Relaxed surfaces of CaF (P4/nmm)

Miller indices refer to the conventional cell with roughly a = 3.8 Å, c = 5.8 Å. A slab's termination, or an adsorbate's site, needn't be the most stable one. Unless it was free, the lattice is the bulk crystal's, which may come from another functional.

A (101) slab (10 Ca and 10 F atoms), relaxed in r2SCAN+rVV10:
20
Lattice="3.8724 0 0 0 6.8886 0 0 0 29.4318" pbc="T T F"
F 2.904 6.356 7.563
Ca 0.968 0.5 8.206
Ca 2.904 4.227 8.437
F 0.968 5.245 9.109
F 2.904 4.18 10.719
Ca 0.968 5.243 11.459
Ca 2.904 2.007 11.581
F 0.968 3.079 12.306
F 2.904 1.988 13.908
Ca 0.968 3.051 14.632
Ca 2.904 6.73 14.799
F 0.968 0.905 15.523
F 2.904 6.702 17.126
Ca 0.968 0.886 17.851
Ca 2.904 4.538 17.973
F 0.968 5.602 18.712
F 2.904 4.536 20.323
Ca 0.968 5.555 20.994
Ca 2.904 2.393 21.226
F 0.968 3.426 21.869

A (001) slab (6 Ca and 6 F atoms), relaxed in r2SCAN+rVV10:
12
Lattice="3.8724 0 0 0 3.8724 0 0 0 28.9849" pbc="T T F"
Ca 0.968 0.968 7.524
F 2.904 0.968 8.79
F 0.968 2.904 8.79
Ca 2.904 2.904 10.12
Ca 0.968 0.968 13.207
F 2.904 0.968 14.492
F 0.968 2.904 14.492
Ca 2.904 2.904 15.778
Ca 0.968 0.968 18.865
F 2.904 0.968 20.194
F 0.968 2.904 20.194
Ca 2.904 2.904 21.461

A (213) slab (18 Ca and 18 F atoms), relaxed in r2SCAN+rVV10:
36
Lattice="7.9024 0 0 1.8976 8.4484 0 0 0 25.8967" pbc="T T F"
F 7.921 6.593 7.538
Ca 1.841 7.905 7.91
Ca 6.129 7.932 7.991
F 6.053 0.771 8.12
F 6.005 3.643 8.809
Ca 7.875 4.862 9.013
Ca 4.156 4.864 9.254
F 6.024 6.227 9.453
F 4.09 0.44 10.035
Ca 5.993 1.816 10.161
Ca 2.192 1.71 10.518
F 4.068 3.072 10.674
F 4.134 5.739 11.365
Ca 6.012 7.114 11.61
Ca 2.225 7.036 11.755
F 4.113 8.391 11.995
F 2.201 2.615 12.637
Ca 4.098 3.946 12.853
Ca 8.224 3.936 13.044
F 2.219 5.267 13.26
F 2.204 7.94 13.901
Ca 2.194 0.846 14.141
Ca 6.31 0.768 14.287
F 8.188 2.143 14.532
F 8.254 4.81 15.223
Ca 2.228 6.172 15.379
Ca 6.329 6.066 15.736
F 8.232 7.442 15.862
F 6.298 1.655 16.444
Ca 8.166 3.018 16.643
Ca 4.447 3.02 16.884
F 6.317 4.239 17.087
F 6.269 7.111 17.777
Ca 8.091 8.398 17.906
Ca 4.476 8.426 17.987
F 4.401 1.289 18.359

A (212) slab (14 Ca and 14 F atoms), relaxed in r2SCAN+rVV10:
28
Lattice="6.8886 0 0 -2.1768 8.3808 0 0 0 24.783" pbc="T T F"
F 4.168 5.951 7.606
Ca -1.65 7.915 7.727
F 3.175 8.335 8.325
Ca 2.064 6.397 8.43
Ca 5.215 4.483 8.982
F 4.162 2.54 9.121
F 3.029 4.848 9.793
Ca 2.05 2.747 9.889
Ca 5.2 0.961 10.348
F 1.98 7.246 10.546
F 3.079 1.244 11.285
Ca -0.176 7.562 11.357
Ca 3.049 5.729 11.95
F 2.001 3.65 12.021
Ca -0.156 3.969 12.833
F 0.892 6.048 12.762
Ca 3.069 2.136 13.426
F 1.991 0.073 13.498
F 0.913 2.452 14.237
Ca 6.758 0.356 14.435
Ca 0.843 6.951 14.894
F -0.136 4.85 14.99
F -1.268 7.158 15.662
Ca 4.567 5.215 15.801
Ca 0.829 3.3 16.353
F -0.282 1.363 16.458
Ca 4.543 1.783 17.056
F 5.613 3.747 17.177

A (105) slab (20 Ca and 20 F atoms), relaxed in r2SCAN+rVV10:
40
Lattice="3.8724 0 0 0 20.1827 0 0 0 26.7773" pbc="T T F"
Ca 2.904 18.67 7.721
F 2.904 0.674 8.299
Ca 2.904 14.983 8.647
F 0.968 19.038 8.878
F 2.904 17.176 9.43
Ca 0.968 1.113 9.451
Ca 2.904 11.255 9.645
F 0.968 15.313 9.872
F 2.904 13.453 10.388
Ca 2.904 7.504 10.687
Ca 0.968 17.523 10.692
F 0.968 11.58 10.87
F 2.904 9.709 11.378
Ca 0.968 13.795 11.663
Ca 2.904 3.709 11.875
F 0.968 7.835 11.896
F 2.904 5.974 12.415
Ca 0.968 10.067 12.658
Ca 2.904 0.069 13.046
F 0.968 4.136 13.074
F 2.904 2.297 13.703
Ca 0.968 6.364 13.731
Ca 2.904 16.549 14.119
F 0.968 0.459 14.362
Ca 0.968 2.724 14.902
F 2.904 18.781 14.881
Ca 2.904 12.82 15.115
F 0.968 16.907 15.399
F 2.904 15.035 15.907
Ca 2.904 9.092 16.085
Ca 0.968 19.112 16.09
F 0.968 13.163 16.389
F 2.904 11.302 16.905
Ca 0.968 15.36 17.132
Ca 2.904 5.32 17.327
F 0.968 9.44 17.347
F 2.904 7.578 17.9
Ca 0.968 11.633 18.13
F 0.968 5.759 18.478
Ca 0.968 7.946 19.056

A (203) slab (16 Ca and 16 F atoms), relaxed in r2SCAN+rVV10:
32
Lattice="3.8724 0 0 0 16.2724 0 0 0 25.8662" pbc="T T F"
F 2.904 15.633 7.58
Ca 2.904 13.411 8.008
Ca 0.968 0.26 8.422
F 2.904 6.051 8.925
F 0.968 14.235 8.876
Ca 2.904 3.801 9.396
Ca 0.968 6.933 9.749
F 2.904 12.814 10.197
F 0.968 4.671 10.259
Ca 2.904 10.515 10.667
Ca 0.968 13.734 11.177
F 2.904 3.305 11.627
F 0.968 11.435 11.551
Ca 2.904 1.002 12.01
Ca 0.968 4.195 12.567
F 0.968 1.896 12.947
F 2.904 10.072 12.919
Ca 2.904 7.773 13.299
Ca 0.968 10.966 13.856
F 0.968 8.663 14.239
F 2.904 0.533 14.315
Ca 2.904 14.507 14.689
Ca 0.968 1.453 15.199
F 2.904 7.297 15.607
F 0.968 15.426 15.669
Ca 2.904 5.035 16.117
Ca 0.968 8.167 16.47
F 0.968 5.917 16.941
F 2.904 14.005 16.99
Ca 2.904 11.708 17.444
Ca 0.968 14.83 17.858
F 0.968 12.608 18.286

A (312) slab (20 Ca and 20 F atoms), relaxed in r2SCAN+rVV10:
40
Lattice="7.9024 0 0 0.3122 9.6095 0 0 0 26.3799" pbc="T T F"
F 6.856 2.378 7.614
Ca 6.881 0.139 7.75
F 0.826 0.765 8.685
Ca 5.096 3.3 8.711
Ca 0.902 2.988 8.769
F 5.063 5.519 8.754
Ca 3.215 6.394 9.713
F 7.017 3.961 9.814
Ca 6.901 6.269 9.89
F 3.136 8.589 9.926
Ca 1.33 9.555 10.804
F 0.952 2.297 10.943
F 5.072 7.091 10.964
Ca 4.971 9.411 10.955
Ca 6.994 3.162 12.035
F 2.836 0.695 12.064
Ca 2.834 3.007 12.121
F 6.957 5.481 12.071
Ca 5.078 6.351 13.143
F 0.968 3.867 13.197
Ca 0.927 6.194 13.237
F 5.036 8.679 13.183
F 2.857 2.241 14.316
F 6.951 7.065 14.309
Ca 6.913 9.384 14.345
Ca 3.17 9.538 14.258
F 4.741 0.639 15.437
Ca 1.033 3.135 15.425
F 0.933 5.454 15.416
Ca 4.675 2.99 15.576
F 2.869 3.957 16.454
Ca 7.007 6.276 16.49
F 6.891 8.585 16.566
Ca 2.79 6.152 16.667
F 0.942 7.027 17.626
Ca 5.103 9.557 17.611
F 4.867 2.171 17.695
Ca 0.909 9.245 17.669
Ca 6.714 2.797 18.63
F 6.74 0.558 18.766

A (201) slab (14 Ca and 14 F atoms), relaxed in r2SCAN+rVV10:
28
Lattice="3.8724 0 0 0 12.0344 0 0 0 27.8525" pbc="T T F"
F 2.904 11.729 7.622
Ca 0.968 0.805 8.072
Ca 2.904 9.862 9.022
F 2.904 5.209 9.406
F 0.968 11.021 9.396
Ca 0.968 6.283 9.718
Ca 2.904 3.302 10.689
F 0.968 4.457 11.162
F 2.904 10.499 11.214
Ca 0.968 11.724 11.656
Ca 2.904 8.623 12.599
F 2.904 3.828 12.985
F 0.968 9.85 13.017
Ca 0.968 5.03 13.413
Ca 2.904 2.02 14.44
F 2.904 9.235 14.835
F 0.968 3.223 14.867
Ca 0.968 10.462 15.254
Ca 2.904 7.36 16.197
F 0.968 8.586 16.639
F 2.904 2.593 16.69
Ca 0.968 3.749 17.164
Ca 2.904 0.768 18.135
F 0.968 1.841 18.447
F 2.904 8.064 18.456
Ca 0.968 9.222 18.83
Ca 2.904 6.245 19.781
F 0.968 7.356 20.231

A (104) slab (16 Ca and 16 F atoms), relaxed in r2SCAN+rVV10:
32
Lattice="3.8724 0 0 0 16.5041 0 0 0 26.1213" pbc="T T F"
Ca 2.904 15.351 7.698
F 2.904 1.065 8.141
Ca 2.904 11.719 8.842
F 0.968 15.788 8.828
Ca 0.968 1.575 9.265
F 2.904 13.959 9.489
F 0.968 12.127 10.039
Ca 2.904 8.061 10.103
F 2.904 10.299 10.675
Ca 0.968 14.386 10.729
F 0.968 8.453 11.289
Ca 2.904 4.329 11.519
F 2.904 6.625 11.913
Ca 0.968 10.729 11.924
F 0.968 4.832 12.69
Ca 2.904 0.772 12.912
Ca 0.968 7.095 13.209
F 2.904 3.035 13.432
F 0.968 1.242 14.208
Ca 2.904 13.642 14.197
Ca 0.968 3.537 14.603
F 2.904 15.918 14.832
Ca 2.904 9.985 15.392
F 0.968 14.072 15.446
Ca 0.968 16.31 16.018
F 2.904 12.244 16.083
F 0.968 10.412 16.632
Ca 2.904 6.292 16.856
F 2.904 8.583 17.293
Ca 0.968 12.651 17.279
F 0.968 6.802 17.98
Ca 0.968 9.02 18.424

A (102) slab (14 Ca and 14 F atoms), relaxed in r2SCAN+rVV10:
28
Lattice="3.8724 0 0 0 9.6145 0 0 0 29.935" pbc="T T F"
F 2.904 8.839 7.578
Ca 2.904 6.58 7.706
Ca 0.968 0.004 8.528
F 0.968 7.283 8.68
F 2.904 5.697 9.794
Ca 2.904 3.356 9.947
F 0.968 4.148 10.95
Ca 0.968 6.471 10.894
F 2.904 2.603 12.111
Ca 2.904 0.27 12.193
F 0.968 1.031 13.235
Ca 0.968 3.351 13.155
F 2.904 9.092 14.387
Ca 2.904 6.772 14.515
Ca 0.968 0.236 15.42
F 0.968 7.531 15.548
F 2.904 5.977 16.7
Ca 2.904 3.658 16.78
Ca 0.968 6.739 17.742
F 0.968 4.405 17.824
Ca 2.904 0.537 19.041
F 2.904 2.86 18.985
Ca 0.968 3.652 19.988
F 0.968 1.311 20.141
F 2.904 9.34 21.255
Ca 2.904 7.004 21.407
Ca 0.968 0.428 22.229
F 0.968 7.784 22.357

A (214) slab (20 Ca and 20 F atoms), relaxed in r2SCAN+rVV10:
40
Lattice="8.6589 0 0 3.4636 8.969 0 0 0 25.4704" pbc="T T F"
F 6.447 1.631 7.549
Ca 7.394 3.677 7.722
Ca 8.112 0.186 8.135
F 9.02 2.227 8.077
F 3.133 3.048 8.647
Ca 3.877 5.165 8.785
Ca 4.736 1.534 9.054
F 5.665 3.717 9.139
F 8.261 4.368 9.671
Ca 9.109 6.538 9.87
Ca 1.361 2.825 10.063
F 2.157 5.023 10.271
F 4.771 5.682 10.815
Ca 5.616 7.859 10.931
Ca 6.519 4.196 11.285
F 7.357 6.362 11.348
F 9.961 7.009 11.941
Ca 7.364 0.21 11.997
Ca 3.03 5.526 12.389
F 3.899 7.687 12.464
F 6.491 8.363 13.006
Ca 3.897 1.556 13.081
F 5.626 0.072 13.53
Ca 8.223 6.871 13.473
F 8.23 0.72 14.122
Ca 9.067 2.886 14.185
Ca 4.774 8.192 14.539
F 2.156 1.399 14.656
F 4.77 2.059 15.2
Ca 5.566 4.256 15.408
Ca 6.477 0.543 15.6
F 7.325 2.713 15.8
F 9.921 3.365 16.331
Ca 2.192 5.547 16.416
Ca 3.05 1.916 16.686
F 3.794 4.034 16.823
Ca 7.474 6.895 17.335
F 6.566 4.854 17.394
Ca 8.192 3.405 17.749
F 9.139 5.45 17.921

A (112) slab (14 Ca and 14 F atoms), relaxed in r2SCAN+rVV10:
28
Lattice="5.4764 0 0 0 7.9024 0 0 0 27.0571" pbc="T T F"
F 1.309 6.047 7.616
F 4.167 6.047 7.616
Ca 0 7.859 7.683
Ca 0 4.227 7.758
Ca 2.738 6.008 9.385
F 1.377 4.095 9.552
F 4.099 4.095 9.552
Ca 2.738 2.207 9.715
Ca 0 4.095 11.458
F 1.367 2.22 11.564
F 4.109 2.22 11.564
Ca 0 0.331 11.656
Ca 2.738 2.192 13.449
F 1.373 0.312 13.529
F 4.103 0.312 13.529
Ca 2.738 6.335 13.608
Ca 0 0.294 15.402
F 1.367 6.307 15.493
F 4.109 6.307 15.493
Ca 0 4.431 15.599
Ca 2.738 6.32 17.342
F 1.377 4.432 17.505
F 4.099 4.432 17.505
Ca 2.738 2.518 17.672
Ca 0 4.3 19.299
Ca 0 0.667 19.374
F 1.309 2.479 19.441
F 4.167 2.479 19.441

A (103) slab (14 Ca and 14 F atoms), relaxed in r2SCAN+rVV10:
28
Lattice="3.8724 0 0 0 12.9389 0 0 0 26.7057" pbc="T T F"
Ca 2.904 12.314 7.662
F 2.904 1.631 7.867
F 0.968 12.867 8.734
Ca 0.968 2.255 8.937
Ca 2.904 8.828 9.189
F 2.904 11.114 9.589
F 0.968 9.348 10.334
Ca 0.968 11.672 10.778
Ca 2.904 5.269 10.939
F 2.904 7.599 11.137
F 0.968 5.872 12.052
Ca 0.968 8.171 12.366
Ca 2.904 1.844 12.605
F 2.904 4.15 12.941
F 0.968 2.407 13.765
Ca 0.968 4.713 14.101
Ca 2.904 11.326 14.34
F 2.904 0.686 14.654
F 0.968 11.897 15.569
Ca 0.968 1.288 15.767
Ca 2.904 7.825 15.928
F 2.904 10.148 16.372
F 0.968 8.383 17.117
Ca 0.968 10.668 17.517
Ca 2.904 4.303 17.769
F 2.904 6.63 17.972
F 0.968 4.926 18.839
Ca 0.968 7.182 19.043

A (114) slab (18 Ca and 18 F atoms), relaxed in r2SCAN+rVV10:
36
Lattice="5.4764 0 0 0 12.3459 0 0 0 26.1455" pbc="T T F"
Ca 0 10.872 7.644
F 1.312 0.273 8.07
F 4.164 0.273 8.07
Ca 0 1.981 8.678
Ca 2.738 8.334 8.766
F 1.38 10.135 9.289
F 4.097 10.135 9.289
Ca 2.738 12.017 9.742
Ca 0 5.836 10.058
F 1.374 7.663 10.495
F 4.102 7.663 10.495
Ca 0 9.489 11.085
Ca 2.738 3.425 11.315
F 1.373 5.259 11.796
F 4.103 5.259 11.796
Ca 2.738 7.068 12.336
Ca 0 1.019 12.553
F 1.367 2.829 13.073
F 4.11 2.829 13.073
Ca 0 4.639 13.593
Ca 2.738 10.935 13.81
F 1.373 0.399 14.35
F 4.103 0.399 14.35
Ca 2.738 2.232 14.83
Ca 0 8.514 15.06
F 1.374 10.341 15.651
F 4.102 10.341 15.651
Ca 0 12.168 16.087
Ca 2.738 5.987 16.404
F 1.38 7.869 16.856
F 4.097 7.869 16.856
Ca 2.738 9.67 17.379
Ca 0 3.677 17.468
F 1.312 5.385 18.076
F 4.164 5.385 18.076
Ca 0 7.132 18.502

A (223) slab (20 Ca and 20 F atoms), relaxed in r2SCAN+rVV10:
40
Lattice="5.4764 0 0 2.7382 14.0467 0 0 0 25.7331" pbc="T T F"
Ca 5.476 0.085 7.735
F 4.049 12.352 7.901
F 6.904 12.352 7.901
Ca 2.738 10.585 8.341
Ca 2.738 6.505 8.792
F 1.431 4.733 8.968
F 4.046 4.733 8.968
Ca 2.738 2.902 9.26
Ca 5.476 12.645 9.648
F 4.118 10.78 10.129
F 6.835 10.78 10.129
Ca 5.476 8.951 10.576
Ca 5.476 4.868 10.699
F 1.371 3.026 11.12
F 4.106 3.026 11.12
Ca 5.476 1.177 11.474
Ca 2.738 11.089 12.001
F 4.102 9.243 12.397
F 6.851 9.243 12.397
Ca 2.738 7.39 12.754
Ca 2.738 3.272 12.979
F 1.375 1.419 13.336
F 4.102 1.419 13.336
Ca 5.476 13.619 13.732
Ca 5.476 9.484 14.259
F 4.106 7.636 14.614
F 6.847 7.636 14.614
Ca 5.476 5.793 15.034
Ca 5.476 1.711 15.157
F 4.097 13.928 15.605
F 6.856 13.928 15.605
Ca 2.738 12.063 16.085
Ca 2.738 7.76 16.473
F 1.431 5.928 16.765
F 4.046 5.928 16.765
Ca 2.738 4.157 16.942
Ca 2.738 0.076 17.392
F 4.166 12.357 17.832
F 6.787 12.357 17.832
Ca 5.476 10.577 17.999

A (113) slab (14 Ca and 14 F atoms), relaxed in r2SCAN+rVV10:
28
Lattice="5.4764 0 0 2.7382 9.9969 0 0 0 24.9347" pbc="T T F"
Ca 2.738 9.264 7.602
F 1.311 1.051 7.821
F 4.165 1.051 7.821
Ca 5.476 2.818 8.229
Ca 5.476 6.84 9.105
F 4.113 8.719 9.312
F 6.84 8.719 9.312
Ca 2.738 0.648 9.55
Ca 2.738 4.608 10.647
F 4.102 6.493 10.901
F 6.851 6.493 10.901
Ca 2.738 8.357 11.208
Ca 5.476 2.389 12.17
F 1.371 4.244 12.467
F 4.106 4.244 12.467
Ca 5.476 6.098 12.765
Ca 2.738 0.13 13.727
F 1.374 1.994 14.033
F 4.102 1.994 14.033
Ca 2.738 3.879 14.288
Ca 2.738 7.839 15.384
F 4.102 9.766 15.622
F 6.851 9.766 15.622
Ca 5.476 1.647 15.83
Ca 5.476 5.67 16.705
F 4.165 7.437 17.114
F 6.788 7.437 17.114
Ca 5.476 9.22 17.332

A (103) slab (14 Ca and 14 F atoms), relaxed in r2SCAN+rVV10:
28
Lattice="3.8724 0 0 0 12.9389 0 0 0 28.4108" pbc="T T F"
Ca 2.904 12.154 7.605
F 0.968 12.643 8.514
Ca 2.904 8.79 9.241
F 2.904 11.09 9.607
F 0.968 9.363 10.371
Ca 0.968 11.726 10.693
Ca 2.904 5.338 10.886
F 2.904 7.627 11.236
F 0.968 5.868 12.034
Ca 0.968 8.201 12.413
Ca 2.904 1.787 12.635
F 2.904 4.115 12.839
F 0.968 2.395 13.743
Ca 0.968 4.699 14.069
Ca 2.904 11.32 14.342
F 2.904 0.686 14.667
F 0.968 11.904 15.572
Ca 0.968 1.293 15.776
Ca 2.904 7.818 15.998
F 2.904 10.152 16.377
F 0.968 8.393 17.175
Ca 0.968 10.682 17.525
Ca 2.904 4.294 17.718
F 2.904 6.656 18.04
F 0.968 4.929 18.804
Ca 0.968 7.23 19.17
F 2.904 3.377 19.896
Ca 0.968 3.866 20.806

A (111) slab (12 Ca and 12 F atoms), relaxed in r2SCAN+rVV10:
24
Lattice="5.4764 0 0 2.7382 6.321 0 0 0 28.7142" pbc="T T F"
Ca 5.476 0.548 7.72
F 4.042 5.18 8.209
F 6.91 5.18 8.209
Ca 2.738 3.455 8.863
Ca 5.476 5.673 9.87
F 4.109 3.937 10.655
F 6.844 3.937 10.655
Ca 5.476 2.198 11.339
Ca 2.738 4.516 12.434
F 1.369 2.767 13.128
F 4.107 2.767 13.128
Ca 2.738 1.012 13.791
Ca 5.476 3.327 14.923
F 1.369 1.572 15.586
F 4.107 1.572 15.586
Ca 2.738 6.144 16.28
Ca 2.738 2.141 17.375
F 1.37 0.402 18.059
F 4.106 0.402 18.059
Ca 5.476 4.987 18.844
Ca 5.476 0.884 19.851
F 4.042 5.48 20.505
F 6.91 5.48 20.505
Ca 2.738 3.791 20.994

A (211) slab (14 Ca and 14 F atoms), relaxed in r2SCAN+rVV10:
28
Lattice="6.8886 0 0 -2.535 7.4848 0 0 0 26.6994" pbc="T T F"
Ca -1.979 6.648 7.765
F 2.858 5.833 8
F 6.362 0.727 8.787
Ca 4.277 0.028 9.213
Ca 2.653 3.949 9.205
F 0.656 3.238 9.726
F 1.64 5.607 10.46
Ca 0.505 1.257 10.745
Ca -0.499 4.784 10.883
F 5.253 0.466 11.272
F -0.559 2.823 12.114
Ca 2.704 5.968 12.486
Ca 4.194 2.071 12.565
F 0.552 5.187 12.929
F 4.16 0.086 13.77
Ca 0.518 3.203 14.134
Ca -0.527 6.79 14.213
F 5.271 2.45 14.585
F -0.541 4.807 15.427
Ca 5.211 0.489 15.816
Ca 4.207 4.016 15.954
F 0.537 7.151 16.24
F 4.056 2.035 16.973
Ca 2.059 1.324 17.494
Ca 0.435 5.245 17.487
F 5.238 4.546 17.913
F -0.681 6.925 18.699
Ca 4.156 6.11 18.935

A (110) slab (24 Ca and 24 F atoms), relaxed in r2SCAN+rVV10:
48
Lattice="5.4764 0 0 0 11.3944 0 0 0 31.4492" pbc="T T F"
Ca 2.738 1.385 7.725
Ca 0 4.312 7.725
F 1.432 0.053 8.876
F 4.045 0.053 8.876
F 1.306 5.644 8.876
F 4.17 5.644 8.876
Ca 0 1.206 10.179
Ca 2.738 4.491 10.179
Ca 0 6.907 10.223
Ca 2.738 10.185 10.223
F 1.367 5.7 11.627
F 4.109 5.7 11.627
F 1.371 11.392 11.627
F 4.106 11.392 11.627
Ca 2.738 1.287 12.983
Ca 0 4.41 12.983
Ca 2.738 6.992 12.984
Ca 0 10.099 12.984
F 1.369 0.001 14.355
F 4.107 0.001 14.355
F 1.369 5.696 14.355
F 4.107 5.696 14.355
Ca 0 1.285 15.726
Ca 2.738 4.413 15.726
Ca 0 6.982 15.723
Ca 2.738 10.11 15.723
F 1.369 5.699 17.095
F 4.107 5.699 17.095
F 1.369 11.393 17.095
F 4.107 11.393 17.095
Ca 2.738 1.295 18.465
Ca 0 4.402 18.465
Ca 2.738 6.984 18.466
Ca 0 10.108 18.466
F 1.367 0.003 19.823
F 4.109 0.003 19.823
F 1.371 5.694 19.823
F 4.106 5.694 19.823
Ca 0 1.21 21.226
Ca 2.738 4.488 21.226
Ca 0 6.903 21.27
Ca 2.738 10.188 21.27
F 1.432 5.751 22.573
F 4.045 5.751 22.573
F 1.306 11.341 22.573
F 4.17 11.341 22.573
Ca 2.738 7.082 23.724
Ca 0 10.009 23.724

A (221) slab (16 Ca and 16 F atoms), relaxed in r2SCAN+rVV10:
32
Lattice="5.4764 0 0 2.7382 11.7187 0 0 0 25.6696" pbc="T T F"
F 4.158 10.994 7.686
Ca 5.515 6.486 8.033
Ca 2.894 9.488 8.561
F 1.33 4.925 8.858
F 4.194 4.941 8.852
Ca 2.597 0.265 9.186
Ca 5.482 3.389 9.865
F 6.845 10.442 10.035
F 4.106 10.39 10.288
Ca 2.76 5.765 10.384
Ca 5.508 8.838 11.222
F 1.374 4.246 11.508
F 4.114 4.231 11.507
Ca 2.708 11.385 11.807
Ca 2.73 2.681 12.548
F 6.849 9.811 12.791
F 4.103 9.788 12.879
Ca 5.484 5.199 13.122
Ca 2.768 8.213 13.863
F 1.364 3.634 14.162
F 4.1 3.649 14.162
Ca 5.445 10.761 14.448
Ca 5.454 2.115 15.285
F 6.846 9.209 15.382
F 4.108 9.157 15.634
Ca 2.733 4.49 15.804
Ca 5.617 7.615 16.484
F 4.021 2.939 16.817
F 1.409 2.955 16.811
Ca 2.583 10.11 17.109
Ca 2.7 1.394 17.636
F 6.795 8.604 17.983

A (211) slab (14 Ca and 14 F atoms), relaxed in r2SCAN+rVV10 with the first 9 atoms held:
28
Lattice="6.8886 0 0 -2.535 7.4848 0 0 0 26.2447" pbc="T T F"
F 5.256 0.449 11.279
F -0.544 2.821 12.107
Ca 2.696 5.945 12.481
Ca 4.193 2.069 12.562
F 0.544 5.193 12.935
F 4.168 0.08 13.764
Ca 0.519 3.204 14.138
Ca -0.519 6.813 14.219
F 5.256 2.452 14.592
Ca -0.65 2.889 7.71
Ca -2.015 6.641 7.715
F 2.823 5.925 8.085
F 6.282 0.875 8.749
Ca 2.739 3.966 9.203
Ca 4.164 0.01 9.263
F 0.568 3.207 9.583
F 1.615 5.549 10.476
Ca 0.527 1.212 10.836
Ca -0.538 4.821 10.92
F -0.559 4.82 15.401
Ca 5.225 0.486 15.758
Ca 4.24 4.009 16.07
F 0.581 7.13 16.193
F 4.143 1.964 17.028
Ca 2.158 1.234 17.589
Ca 0.289 5.255 17.558
F 5.214 4.559 17.886
F 0.063 7.023 18.794
